Relaxed point defects in MgHg3Te4 (I-42m)

Each is one defect in a periodic cell, named by the atoms that it adds and removes. Nearby atoms may have rearranged, and its site needn't be the most stable one. Unless it was free, the lattice is the bulk crystal's, which may come from another functional.

One Te vacancy (Hg18Mg6Te23, charge +2), relaxed in r2SCAN+rVV10:
47
Lattice="3.2512 -9.7537 -6.5045 3.2512 9.7537 -6.5045 9.7537 -3.2512 6.5045" pbc="T T T"
Hg 6.513 -3.298 -9.863
Hg 10.116 -0.417 -9.302
Hg 6.131 3.654 -9.345
Te 4.826 -4.855 -8.172
Te 8.057 -1.727 -8.06
Te 4.848 1.562 -8.12
Hg 6.909 -6.093 -6.878
Mg 9.739 -3.296 -6.464
Mg 3.306 -3.225 -6.523
Mg 9.743 3.226 -6.51
Hg 12.955 -0.023 -6.424
Hg 6.568 0.068 -6.428
Hg 6.474 6.427 -6.425
Te 14.632 -4.832 -4.859
Te 4.846 -1.59 -4.931
Te 11.292 -1.627 -4.884
Te 8.194 1.663 -4.861
Te 4.852 4.766 -4.896
Te 8.171 -4.855 -4.777
Hg 9.882 -6.56 -3.278
Hg 12.894 -3.234 -3.277
Hg 6.472 -3.121 -3.29
Hg 3.206 0.044 -3.311
Hg 9.755 0.026 -3.17
Hg 6.557 3.25 -3.22
Te 1.69 -1.667 -1.651
Te 11.346 -11.327 -1.65
Te 8.162 -8.07 -1.596
Te 11.401 -4.91 -1.594
Te 4.967 -4.832 -1.594
Te 8.107 -1.608 -1.592
Te 4.903 1.564 -1.643
Te 11.442 1.632 -1.616
Te 8.123 4.919 -1.599
Mg 12.63 6.114 -0.449
Hg 9.717 -3.293 -0.012
Mg 6.527 0.021 -0.001
Mg 12.995 -0.042 -0.042
Hg 9.785 3.269 -0.019
Te 11.417 -8.094 1.54
Te 11.378 -1.629 1.544
Te 8.079 -4.903 1.596
Te 4.873 -1.594 1.554
Te 8.163 1.592 1.564
Hg 9.753 -6.49 3.19
Hg 6.484 -3.239 3.207
Hg 9.783 -0.05 3.185

One Te vacancy (Hg18Mg6Te23, charge -2), relaxed in r2SCAN+rVV10:
47
Lattice="3.2512 -9.7537 -6.5045 3.2512 9.7537 -6.5045 9.7537 -3.2512 6.5045" pbc="T T T"
Hg 6.44 -3.247 -9.757
Hg 9.853 -0.022 -9.479
Te 5.051 1.871 -8.276
Te 4.925 -4.836 -7.99
Te 8.096 -1.658 -8.025
Mg 3.308 3.241 -6.579
Hg 5.115 -7.645 -6.543
Hg 6.307 0.094 -6.528
Mg 9.663 -3.313 -6.38
Te 7.9 -5.032 -5.091
Te 14.697 -4.698 -4.893
Te 4.859 -1.675 -4.884
Te 11.364 -1.611 -4.931
Te 8.124 1.684 -4.925
Te 4.847 4.879 -4.897
Hg 4.657 -7.709 -3.474
Hg 9.716 -6.264 -3.395
Hg 9.752 0.036 -3.278
Hg 6.581 -3.394 -3.225
Hg 3.424 0.055 -3.193
Hg 6.447 3.194 -3.193
Hg 13.045 -3.058 -3.118
Te 11.359 -11.297 -1.66
Te 4.781 -4.991 -1.74
Te 1.611 -1.594 -1.666
Te 11.387 -4.805 -1.607
Te 8.06 -1.549 -1.616
Te 11.434 1.659 -1.643
Te 8.071 4.953 -1.607
Te 8.228 -7.968 -1.548
Te 4.732 1.81 -1.445
Hg 3.275 -3.305 -0.072
Mg 6.44 0.127 -0.06
Mg 12.925 -6.512 0.003
Mg 6.454 -6.385 -0.029
Hg 9.748 -3.136 0.048
Hg 9.818 3.345 -0.019
Hg 9.886 -9.564 0.124
Te 8.094 -4.841 1.636
Te 4.794 -1.486 1.577
Te 11.459 -1.543 1.635
Te 8.118 1.69 1.57
Te 11.675 -8.253 1.787
Hg 9.876 -6.56 3.09
Hg 6.426 -3.149 3.241
Hg 9.825 0.18 3.269
Mg 9.758 -3.187 6.365

One interstitial Te atom (Hg18Mg6Te25, charge -2), relaxed in r2SCAN+rVV10:
49
Lattice="3.2512 -9.7537 -6.5045 3.2512 9.7537 -6.5045 9.7537 -3.2512 6.5045" pbc="T T T"
Hg 6.521 -2.873 -9.97
Hg 6.638 3.124 -9.717
Hg 9.673 -0.192 -9.476
Te 4.83 1.695 -8.063
Te 8.037 -1.797 -7.887
Te 4.571 -5.895 -7.472
Mg 3.73 -8.761 -6.773
Mg 3.407 -3.529 -6.701
Mg 9.933 -3.243 -6.471
Hg 6.326 6.529 -6.549
Hg 7.053 -6.269 -6.408
Hg 6.424 0.07 -6.399
Te 15.186 -4.038 -5.185
Te 4.689 -1.674 -5.006
Te 8.189 1.658 -4.883
Te 11.417 -1.589 -4.814
Te 4.836 4.846 -4.84
Te 8.398 -4.669 -4.671
Te 5.361 -8.026 -4.633
Te 13.793 -7.332 -3.588
Hg 13.203 -3.33 -3.374
Hg 6.394 -3.151 -3.353
Hg 2.978 0.016 -3.357
Hg 12.983 3.184 -3.26
Hg 9.69 -6.834 -3.221
Hg 6.514 3.227 -3.223
Hg 9.687 6.312 -3.222
Hg 9.781 0.056 -3.13
Te 11.272 -11.299 -1.857
Te 11.546 -5.101 -1.799
Te 4.784 1.502 -1.776
Te 4.883 -4.806 -1.587
Te 8.071 -1.654 -1.624
Te 1.442 -1.462 -1.553
Te 11.341 1.737 -1.506
Te 8.18 4.743 -1.473
Te 8.091 -8.191 -1.407
Hg 9.855 -3.506 -0.325
Mg 6.092 -0.346 -0.16
Mg 6.49 -6.424 0.011
Mg 12.942 0.067 0.028
Hg 9.932 -9.746 0.135
Hg 10.051 3.588 0.428
Te 7.444 1.641 1.041
Te 11.223 -1.656 1.382
Te 8.167 -4.889 1.571
Te 11.54 -8.077 1.722
Te 4.727 -1.784 1.736
Hg 9.083 -0.104 2.458

One interstitial Te atom (Hg18Mg6Te25, charge -1, atomic moments summing to 0.6 μB), loosely relaxed in r2SCAN+rVV10:
49
Lattice="3.2512 -9.7537 -6.5045 3.2512 9.7537 -6.5045 9.7537 -3.2512 6.5045" pbc="T T T"
Hg 6.682 -2.984 -9.962
Hg 9.771 -0.13 -9.588
Te 4.844 1.682 -8.105
Te 8.124 -1.705 -7.962
Te 4.6 -5.946 -7.271
Mg 3.541 -9.129 -6.739
Mg 3.405 -3.467 -6.716
Mg 9.908 -3.269 -6.535
Hg 7.185 -6.504 -6.413
Hg 6.462 0.072 -6.448
Te 15 -4.299 -5.073
Te 4.719 -1.641 -5.034
Te 11.405 -1.612 -4.882
Te 8.189 1.672 -4.921
Te 4.884 4.851 -4.933
Te 5.146 -8.08 -4.732
Te 8.328 -4.676 -4.746
Hg 6.347 -3.175 -3.365
Hg 2.987 -0.012 -3.385
Hg 3.253 -6.539 -3.303
Hg 13.074 -3.288 -3.295
Hg 12.894 3.227 -3.27
Hg 6.581 3.311 -3.25
Hg 9.783 -6.588 -3.162
Hg 9.776 0.03 -3.224
Hg 9.61 6.373 -3.212
Te 13.931 -7.444 -3.024
Te 4.866 1.489 -1.866
Te 11.246 -11.318 -1.794
Te 8.06 -1.638 -1.701
Te 4.86 -4.851 -1.649
Te 11.468 -4.935 -1.628
Te 1.477 -1.532 -1.608
Te 8.107 -8.117 -1.531
Te 11.328 1.67 -1.541
Te 8.209 4.732 -1.48
Hg 9.722 -3.351 -0.185
Mg 6.262 -0.194 -0.191
Hg 3.179 -3.202 -0.075
Mg 6.484 -6.435 -0.04
Mg 12.97 0.042 -0.027
Hg 9.841 -9.694 0.09
Hg 10.064 3.311 0.513
Te 7.618 1.741 1.17
Te 11.25 -1.58 1.442
Te 8.076 -4.856 1.575
Te 4.816 -1.674 1.629
Te 11.438 -8.002 1.65
Hg 9.128 -0.098 2.611

One interstitial Hg atom (Hg19Mg6Te24, charge +2), relaxed in r2SCAN+rVV10:
49
Lattice="3.2512 -9.7537 -6.5045 3.2512 9.7537 -6.5045 9.7537 -3.2512 6.5045" pbc="T T T"
Hg 6.554 -3.242 -9.738
Hg 6.546 3.243 -9.662
Te 4.9 -4.828 -8.102
Te 8.172 -1.64 -8.11
Te 4.871 1.638 -8.09
Hg 6.441 -6.551 -6.491
Mg 9.78 -3.237 -6.526
Hg 6.568 0.026 -6.531
Hg 13.015 -0.014 -6.493
Mg 3.263 3.237 -6.517
Hg 6.509 6.488 -6.456
Te 8.164 -4.88 -4.968
Te 4.829 -1.601 -4.972
Te 4.821 -8.143 -4.879
Te 14.7 -4.852 -4.872
Te 11.385 -1.669 -4.903
Te 8.137 1.676 -4.9
Te 4.827 4.86 -4.915
Hg 6.302 -3.433 -3.491
Hg 9.771 0.013 -3.379
Hg 6.469 -9.787 -3.319
Hg 13.083 -3.205 -3.287
Hg 6.464 3.277 -3.305
Hg 9.687 6.542 -3.227
Hg 9.539 -6.284 -2.998
Hg 3.437 -0.209 -3
Te 8.056 -1.69 -1.694
Te 11.461 1.684 -1.666
Te 11.373 -11.413 -1.615
Te 8.093 -8.192 -1.622
Te 4.923 -4.883 -1.563
Te 11.481 -4.87 -1.626
Te 1.56 -1.648 -1.554
Te 4.92 1.654 -1.593
Te 8.072 4.886 -1.645
Mg 12.984 -12.973 0.001
Mg 6.53 -6.56 -0.032
Mg 12.989 -6.547 -0.003
Hg 9.76 -3.382 0.01
Mg 6.496 -0.004 -0.028
Hg 9.75 0.006 -0.006
Hg 9.752 3.407 0.018
Te 11.447 -8.182 1.609
Te 8.023 -4.885 1.607
Te 4.903 -1.595 1.578
Te 11.447 -1.669 1.68
Te 8.046 1.673 1.661
Hg 9.939 -6.327 2.989
Hg 9.749 0.031 3.388

One interstitial Hg atom (Hg19Mg6Te24, charge +1, atomic moments summing to 0.6 μB), relaxed in r2SCAN+rVV10:
49
Lattice="3.2512 -9.7537 -6.5045 3.2512 9.7537 -6.5045 9.7537 -3.2512 6.5045" pbc="T T T"
Hg 6.542 -3.251 -9.739
Hg 6.505 3.236 -9.684
Te 4.893 -4.854 -8.112
Te 8.167 -1.639 -8.112
Te 4.844 1.641 -8.08
Hg 6.471 -6.55 -6.496
Mg 9.773 -3.242 -6.519
Hg 6.548 0.02 -6.518
Hg 6.51 6.476 -6.466
Te 8.162 -4.881 -4.957
Te 4.832 -1.612 -4.959
Te 4.822 -8.145 -4.884
Te 14.693 -4.853 -4.883
Te 11.38 -1.66 -4.905
Te 8.14 1.672 -4.897
Te 4.821 4.844 -4.916
Hg 6.348 -3.394 -3.452
Hg 6.484 -9.773 -3.307
Hg 13.061 -3.221 -3.283
Hg 9.764 0.008 -3.325
Hg 6.456 3.257 -3.289
Hg 9.7 6.529 -3.231
Hg 9.603 -6.352 -3.062
Hg 3.401 -0.132 -3.057
Te 8.021 -1.719 -1.739
Te 11.491 1.73 -1.716
Te 11.385 -11.411 -1.62
Te 8.081 -8.169 -1.597
Te 4.9 -4.903 -1.589
Te 11.451 -4.852 -1.61
Te 1.597 -1.642 -1.56
Te 4.959 1.621 -1.557
Te 8.076 4.885 -1.638
Mg 13.001 -12.99 -0.011
Hg 9.77 -9.76 0.008
Mg 6.512 -6.532 -0.021
Mg 13.004 -6.522 -0.028
Hg 9.75 -3.31 0.006
Mg 6.559 -0.02 -0.001
Hg 9.757 0.007 0.007
Mg 12.961 -0.007 -0.01
Hg 9.752 3.355 0.012
Te 11.454 -8.149 1.585
Te 8.042 -4.867 1.591
Te 4.908 -1.596 1.58
Te 11.495 -1.712 1.728
Te 8.009 1.727 1.711
Hg 9.887 -6.368 3.051
Hg 9.746 0.025 3.322

Te in place of one Mg atom (Hg18Mg5Te25, charge +2), loosely relaxed in r2SCAN+rVV10:
48
Lattice="3.2512 -9.7537 -6.5045 3.2512 9.7537 -6.5045 9.7537 -3.2512 6.5045" pbc="T T T"
Hg 6.579 -3.29 -9.694
Hg 9.786 -0.113 -9.703
Hg 6.4 3.295 -9.691
Te 4.843 -4.858 -8.121
Te 8.13 -1.644 -8.069
Te 4.868 1.624 -8.073
Hg 6.587 -6.436 -6.605
Mg 9.729 -3.288 -6.505
Mg 9.743 3.235 -6.526
Hg 6.506 0.002 -6.436
Hg 12.869 0.117 -6.391
Hg 6.575 6.379 -6.41
Te 8.124 -4.856 -4.878
Te 4.855 -1.671 -4.898
Te 11.303 -1.652 -4.908
Te 8.153 1.663 -4.894
Te 4.839 4.828 -4.878
Te 4.949 -8.058 -4.808
Te 14.515 -4.937 -4.767
Hg 9.751 -6.481 -3.267
Hg 9.73 0.019 -3.252
Hg 3.339 0.104 -3.346
Hg 12.943 3.233 -3.293
Hg 9.716 6.443 -3.325
Hg 6.511 -3.219 -3.233
Hg 12.899 -3.129 -3.165
Hg 6.525 3.251 -3.246
Te 11.253 -11.256 -1.682
Te 8.087 -8.09 -1.661
Te 1.79 -1.715 -1.718
Te 4.914 -4.914 -1.643
Te 11.394 -4.918 -1.618
Te 8.132 -1.613 -1.612
Te 4.932 1.598 -1.605
Te 11.416 1.593 -1.619
Te 8.107 4.912 -1.612
Hg 9.706 3.188 -0.092
Mg 13.01 -6.493 -0.016
Hg 9.76 -3.266 -0.025
Mg 6.546 -0.009 -0.017
Mg 13.004 -0.005 -0.006
Te 12.994 6.475 -0.023
Te 11.402 -8.087 1.596
Te 8.108 -4.901 1.573
Te 4.909 -1.592 1.575
Te 11.386 -1.612 1.576
Te 8.098 1.618 1.611
Hg 9.806 0.037 3.184

Te in place of one Mg atom (Hg18Mg5Te25, charge +1, atomic moments summing to 0.6 μB), loosely relaxed in r2SCAN+rVV10:
48
Lattice="3.2512 -9.7537 -6.5045 3.2512 9.7537 -6.5045 9.7537 -3.2512 6.5045" pbc="T T T"
Hg 6.615 -3.278 -9.64
Te 4.884 -4.866 -8.081
Te 8.193 -1.602 -8.077
Te 4.915 1.688 -8.067
Mg 9.767 -3.271 -6.519
Mg 3.261 -3.246 -6.523
Hg 6.508 -0.013 -6.458
Hg 6.5 -6.518 -6.432
Hg 12.873 0.159 -6.373
Hg 6.623 6.355 -6.39
Te 4.79 -8.201 -4.97
Te 8.147 -4.833 -4.897
Te 4.865 -1.663 -4.898
Te 11.322 -1.638 -4.891
Te 8.146 1.669 -4.894
Te 4.838 4.836 -4.871
Te 14.471 -4.998 -4.677
Hg 6.446 -9.694 -3.283
Hg 3.309 -6.532 -3.277
Hg 9.75 -6.463 -3.263
Hg 3.368 0.141 -3.329
Hg 6.529 -3.219 -3.234
Hg 9.745 0.047 -3.244
Hg 6.53 3.271 -3.228
Hg 12.943 -3.08 -3.122
Te 1.893 -1.772 -1.753
Te 11.218 -11.173 -1.707
Te 8.084 -8.07 -1.647
Te 4.951 -4.926 -1.637
Te 11.406 -4.9 -1.61
Te 8.148 -1.605 -1.606
Te 4.926 1.647 -1.575
Te 11.42 1.635 -1.611
Te 8.149 4.915 -1.607
Te 12.61 6.062 -0.41
Mg 6.521 -6.501 0.014
Hg 9.754 -3.283 0
Mg 6.504 -0.034 -0.039
Mg 12.998 0.012 -0.01
Hg 9.685 3.169 -0.011
Te 11.444 -8.11 1.608
Te 8.111 -4.886 1.632
Te 4.862 -1.56 1.59
Te 11.388 -1.597 1.583
Te 8.046 1.575 1.617
Hg 9.772 -6.51 3.218
Hg 6.461 -3.218 3.189
Hg 9.823 0.075 3.209

Mg in place of one Te atom (Hg18Mg7Te23, charge +2), loosely relaxed in r2SCAN+rVV10:
48
Lattice="3.2512 -9.7537 -6.5045 3.2512 9.7537 -6.5045 9.7537 -3.2512 6.5045" pbc="T T T"
Hg 6.495 -3.232 -9.991
Hg 9.949 -0.362 -9.34
Te 5.014 1.804 -8.397
Te 4.748 -4.741 -8.218
Te 7.919 -1.685 -8.067
Hg 6.735 -6.163 -7.008
Mg 9.616 -3.286 -6.54
Hg 6.153 0.123 -6.53
Mg 9.647 3.374 -6.428
Hg 6.189 6.653 -6.3
Hg 13.239 -0.235 -6.061
Te 8.071 1.578 -4.999
Te 14.576 -4.711 -4.871
Te 4.781 -1.73 -4.946
Te 11.229 -1.734 -4.893
Te 4.807 4.714 -4.908
Te 7.988 -4.866 -4.803
Hg 4.106 -7.86 -4.114
Hg 3.178 -0.001 -3.43
Hg 13.07 3.015 -3.409
Mg 6.373 -6.506 -3.281
Hg 9.952 -6.533 -3.348
Hg 9.728 0.078 -3.317
Hg 6.58 3.163 -3.27
Hg 9.645 6.475 -3.29
Hg 12.892 -3.14 -3.017
Hg 6.16 -3.036 -2.874
Te 11.294 -11.284 -1.729
Te 1.581 -1.634 -1.728
Te 4.83 1.531 -1.685
Te 8.07 -8.01 -1.601
Te 4.648 -5.02 -1.632
Te 8.106 -1.536 -1.614
Te 11.348 1.644 -1.644
Te 8.024 4.895 -1.604
Te 11.298 -4.895 -1.546
Mg 12.672 6.271 -0.402
Mg 13.037 -0.034 -0.215
Mg 12.826 -6.594 0.047
Hg 9.6 -3.254 0.04
Mg 6.482 0.05 -0.021
Hg 9.797 3.35 -0.017
Te 11.406 -1.592 1.447
Te 8.178 1.592 1.519
Te 4.827 -1.556 1.57
Te 8.106 -4.929 1.699
Te 11.672 -8.359 1.821
Hg 9.859 -0.036 3.158

Mg in place of one Te atom (Hg18Mg7Te23, charge +4), relaxed in r2SCAN+rVV10:
48
Lattice="3.2512 -9.7537 -6.5045 3.2512 9.7537 -6.5045 9.7537 -3.2512 6.5045" pbc="T T T"
Hg 6.485 -3.328 -9.974
Hg 6.021 3.61 -9.38
Hg 10.088 -0.494 -9.342
Te 4.774 -4.827 -8.258
Te 4.826 1.486 -8.156
Te 8.013 -1.778 -8.127
Hg 6.818 -6.155 -7.068
Mg 9.771 -3.269 -6.592
Hg 6.54 -0.016 -6.481
Mg 9.665 3.161 -6.378
Hg 6.092 6.731 -6.26
Hg 13.207 -0.461 -6.233
Te 4.761 -1.63 -5.016
Te 8.125 -4.877 -4.911
Te 14.655 -4.782 -4.906
Te 11.186 -1.665 -4.851
Te 8.096 1.566 -4.851
Te 4.825 4.696 -4.945
Hg 3.206 0.067 -3.391
Hg 12.867 3.145 -3.354
Hg 10.004 -6.613 -3.309
Hg 12.853 -3.28 -3.312
Hg 6.398 -2.986 -3.311
Hg 9.633 6.397 -3.339
Hg 6.53 3.235 -3.242
Mg 6.729 -6.285 -3.075
Hg 9.696 0.058 -3.126
Te 11.31 -11.363 -1.829
Te 1.625 -1.698 -1.837
Te 4.884 1.513 -1.698
Te 8.126 -8.113 -1.592
Te 4.902 -4.88 -1.602
Te 11.369 -4.928 -1.607
Te 8.099 -1.667 -1.6
Te 11.403 1.591 -1.585
Te 8.105 4.837 -1.605
Mg 12.598 6.098 -0.577
Mg 12.983 -6.552 -0.056
Mg 12.977 -0.122 -0.097
Mg 6.488 -0.03 -0.063
Hg 9.693 -3.342 -0.016
Hg 9.826 3.29 0.019
Te 11.334 -8.144 1.502
Te 11.332 -1.659 1.495
Te 4.86 -1.634 1.515
Te 8.137 1.556 1.462
Te 8.049 -4.934 1.571
Hg 9.79 -0.013 3.098

Mg in place of one Te atom (Hg18Mg7Te23, charge -2), relaxed in r2SCAN+rVV10:
48
Lattice="3.2512 -9.7537 -6.5045 3.2512 9.7537 -6.5045 9.7537 -3.2512 6.5045" pbc="T T T"
Hg 8.047 -0.441 -10.719
Hg 6.534 -3.218 -9.545
Te 5.085 1.819 -8.24
Te 4.836 -4.807 -8.001
Te 8.268 -1.656 -7.917
Hg 5.186 -7.515 -6.604
Hg 6.362 -0.048 -6.566
Mg 3.377 3.314 -6.589
Mg 9.588 -3.495 -6.335
Te 11.307 -1.714 -4.953
Te 8.131 1.664 -4.963
Te 7.894 -5.255 -4.913
Te 14.644 -4.836 -4.891
Te 4.864 5.001 -4.891
Te 4.848 -1.707 -4.841
Mg 6.938 -8.17 -4.276
Hg 4.502 -7.143 -3.373
Hg 9.784 0.049 -3.327
Hg 6.496 3.263 -3.308
Hg 6.472 -3.484 -3.189
Hg 13.119 -3.056 -3.221
Hg 3.422 0.079 -3.176
Hg 9.794 -6.369 -3.068
Te 1.569 -1.555 -1.719
Te 8.111 -1.618 -1.709
Te 11.486 -11.28 -1.585
Te 8.018 -8.073 -1.606
Te 11.468 -4.746 -1.553
Te 11.409 1.651 -1.636
Te 8.069 4.969 -1.627
Te 4.841 1.824 -1.502
Te 4.71 -4.774 -1.438
Mg 6.531 0.059 -0.172
Hg 9.772 -9.658 0.046
Mg 6.478 -6.348 0
Mg 0.076 0.026 -0.012
Hg 9.732 3.302 0.004
Mg 12.88 -6.526 0.074
Hg 9.74 -3.126 0.067
Hg 3.285 -2.89 0.14
Te 11.517 -1.517 1.597
Te 8.049 1.66 1.582
Te 11.527 -8.289 1.748
Te 8.05 -4.754 1.677
Te 4.863 -1.122 1.739
Hg 9.799 -6.545 3.085
Hg 9.855 0.186 3.171
Hg 6.431 -3.006 3.357

Mg in place of one Te atom (Hg18Mg7Te23, charge -1, atomic moments summing to 0.6 μB), relaxed in r2SCAN+rVV10:
48
Lattice="3.2512 -9.7537 -6.5045 3.2512 9.7537 -6.5045 9.7537 -3.2512 6.5045" pbc="T T T"
Hg 7.992 -0.28 -10.535
Hg 6.562 -3.258 -9.551
Te 5.034 1.789 -8.209
Te 4.832 -4.822 -8.019
Te 8.246 -1.655 -7.918
Hg 5.223 -7.447 -6.561
Mg 3.347 3.325 -6.569
Hg 6.352 -0.04 -6.517
Mg 9.62 -3.516 -6.366
Te 11.304 -1.716 -4.965
Te 8.152 1.658 -4.976
Te 7.864 -5.254 -4.944
Te 14.751 -4.796 -4.904
Te 4.828 -1.718 -4.854
Te 4.885 4.942 -4.861
Mg 6.981 -8.113 -4.291
Hg 13.123 -3.084 -3.275
Hg 9.771 0.021 -3.323
Hg 6.55 3.213 -3.266
Hg 6.505 -3.436 -3.233
Hg 3.44 0.092 -3.189
Hg 4.435 -7.279 -3.085
Hg 9.792 -6.358 -3.104
Te 8.101 -1.623 -1.693
Te 1.579 -1.534 -1.721
Te 11.415 1.648 -1.655
Te 11.451 -11.256 -1.611
Te 8.032 -8.079 -1.633
Te 11.468 -4.743 -1.594
Te 8.111 4.96 -1.626
Te 4.746 -4.815 -1.515
Te 4.843 1.821 -1.5
Mg 6.51 0.052 -0.153
Mg 0.097 0.106 -0.057
Mg 12.865 -6.531 0.038
Mg 6.51 -6.361 -0.011
Hg 9.787 3.298 -0.011
Hg 9.778 -9.646 0.068
Hg 9.767 -3.133 0.053
Hg 3.175 -2.958 0.129
Te 11.507 -1.524 1.605
Te 8.062 1.688 1.563
Te 8.049 -4.735 1.657
Te 4.768 -1.16 1.703
Te 11.527 -8.268 1.755
Hg 9.783 -6.527 3.078
Hg 9.83 0.18 3.157
Hg 6.416 -2.999 3.312

Hg in place of one Te atom (Hg19Mg6Te23, charge -2), loosely relaxed in r2SCAN+rVV10:
48
Lattice="3.2512 -9.7537 -6.5045 3.2512 9.7537 -6.5045 9.7537 -3.2512 6.5045" pbc="T T T"
Hg 6.496 -3.251 -9.831
Hg 8.991 0.242 -9.739
Te 5.141 1.834 -8.286
Te 4.737 -4.728 -8.199
Te 8.018 -1.773 -7.96
Mg 3.337 3.149 -6.621
Mg 9.904 -3.184 -6.53
Hg 6.285 0.026 -6.502
Hg 6.449 6.621 -6.396
Hg 4.931 -8.607 -5.958
Hg 6.141 -6.005 -6.05
Te 14.557 -4.822 -4.873
Te 11.435 -1.557 -4.901
Te 8.103 1.64 -4.917
Te 4.839 4.794 -4.914
Te 8.331 -4.622 -4.79
Te 4.824 -1.668 -4.788
Hg 4.981 -6.816 -3.592
Hg 9.721 0.011 -3.274
Hg 6.401 3.123 -3.175
Hg 9.701 -6.463 -3.14
Hg 6.543 -3.223 -3.068
Hg 13.051 -3.037 -3.07
Hg 3.287 0.064 -3.122
Te 1.577 -1.829 -1.819
Te 11.288 -11.442 -1.669
Te 8.078 -8.19 -1.633
Te 11.406 -4.809 -1.557
Te 11.432 1.581 -1.625
Te 8.105 4.833 -1.638
Te 4.901 -4.864 -1.477
Te 8.083 -1.473 -1.477
Te 4.675 1.782 -1.383
Mg 12.747 6.113 -0.378
Hg 9.855 -9.526 0.041
Mg 6.567 -6.515 0.005
Hg 9.749 3.188 0.034
Mg 12.918 -6.495 0.074
Hg 9.721 -3.215 0.08
Mg 6.326 0.058 0.062
Te 11.451 -1.575 1.618
Te 8.032 1.616 1.642
Te 11.782 -8.438 1.707
Te 8.155 -4.968 1.666
Te 4.695 -1.455 1.759
Hg 9.902 -6.85 2.987
Hg 6.386 -3.248 3.135
Hg 9.709 -0.034 3.27

Hg in place of one Te atom (Hg19Mg6Te23, charge -4), relaxed in r2SCAN+rVV10:
48
Lattice="3.2512 -9.7537 -6.5045 3.2512 9.7537 -6.5045 9.7537 -3.2512 6.5045" pbc="T T T"
Hg 8.495 -0.521 -10.952
Hg 6.031 2.017 -10.939
Hg 6.603 -3.116 -9.513
Te 4.935 -4.78 -7.991
Te 8.369 -1.54 -7.947
Te 4.963 1.767 -7.932
Hg 5.404 -7.602 -6.643
Mg 3.397 -9.602 -6.377
Hg 6.534 -0.045 -6.437
Mg 3.314 3.346 -6.382
Mg 9.816 -3.24 -6.31
Te 8.06 -4.976 -5.071
Te 11.562 -1.573 -4.884
Te 8.253 1.712 -4.889
Te 4.943 5.048 -4.86
Te 14.685 -4.821 -4.834
Te 4.906 -1.683 -4.809
Hg 5.695 -7.369 -3.627
Hg 9.883 0.026 -3.278
Hg 6.544 3.31 -3.264
Hg 9.518 -6.467 -3.21
Hg 6.563 -3.511 -3.204
Hg 13.122 -3.148 -3.053
Hg 3.412 0.044 -3.127
Te 8.173 -1.627 -1.678
Te 11.452 -11.353 -1.568
Te 8.042 -8.257 -1.632
Te 4.762 -4.992 -1.639
Te 11.357 -4.881 -1.618
Te 1.627 -1.557 -1.576
Te 11.451 1.676 -1.553
Te 8.157 4.991 -1.581
Te 4.971 1.758 -1.536
Mg 6.576 -6.448 -0.09
Mg 6.585 0.016 -0.106
Hg 9.971 -9.377 0.016
Mg 13 -6.426 -0.002
Hg 3.595 -3.079 0.023
Hg 9.845 -3.154 0.063
Hg 9.758 3.323 0.123
Te 8.101 -4.829 1.604
Te 8.066 1.636 1.624
Te 11.454 -1.523 1.729
Te 4.996 -1.334 1.71
Te 11.611 -7.998 1.798
Hg 9.811 -6.411 3.225
Hg 6.524 -3.089 3.248
Hg 9.773 0.187 3.363

Hg in place of one Te atom (Hg19Mg6Te23, charge -1, atomic moments summing to 0.5 μB), relaxed in r2SCAN+rVV10:
48
Lattice="3.2512 -9.7537 -6.5045 3.2512 9.7537 -6.5045 9.7537 -3.2512 6.5045" pbc="T T T"
Hg 6.492 -3.255 -9.789
Hg 9.475 0.216 -9.666
Te 5.137 1.856 -8.333
Te 4.722 -4.753 -8.138
Te 8.033 -1.639 -8.057
Mg 3.344 3.181 -6.653
Mg 9.759 -3.195 -6.533
Hg 6.25 0.067 -6.521
Hg 6.399 6.566 -6.444
Hg 6.27 -6.039 -6.132
Hg 5.034 -8.678 -6.031
Te 11.367 -1.618 -4.902
Te 8.088 1.645 -4.93
Te 4.811 4.803 -4.897
Te 14.552 -4.835 -4.845
Te 4.831 -1.66 -4.82
Te 8.267 -4.663 -4.706
Hg 4.898 -7.055 -3.521
Hg 9.716 0.026 -3.299
Hg 9.608 6.521 -3.296
Hg 3.282 0.064 -3.163
Hg 6.429 3.153 -3.203
Hg 9.804 -6.489 -3.139
Hg 13.046 -3.036 -3.078
Hg 6.469 -3.183 -3.018
Te 1.555 -1.793 -1.829
Te 11.308 -11.41 -1.671
Te 11.399 1.593 -1.631
Te 8.054 4.859 -1.604
Te 8.156 -8.095 -1.51
Te 4.813 -4.886 -1.547
Te 11.41 -4.788 -1.539
Te 8.085 -1.469 -1.495
Te 4.699 1.777 -1.422
Mg 12.704 6.112 -0.372
Mg 6.496 -6.434 0.025
Mg 6.355 0.083 0.038
Hg 9.743 3.219 0.019
Hg 9.86 -9.651 0.121
Mg 12.88 -6.492 0.105
Hg 9.686 -3.215 0.085
Te 11.467 -1.578 1.577
Te 8.066 1.605 1.636
Te 11.74 -8.42 1.738
Te 8.112 -4.92 1.69
Te 4.705 -1.473 1.68
Hg 9.857 -6.821 3.005
Hg 9.764 -0.055 3.233
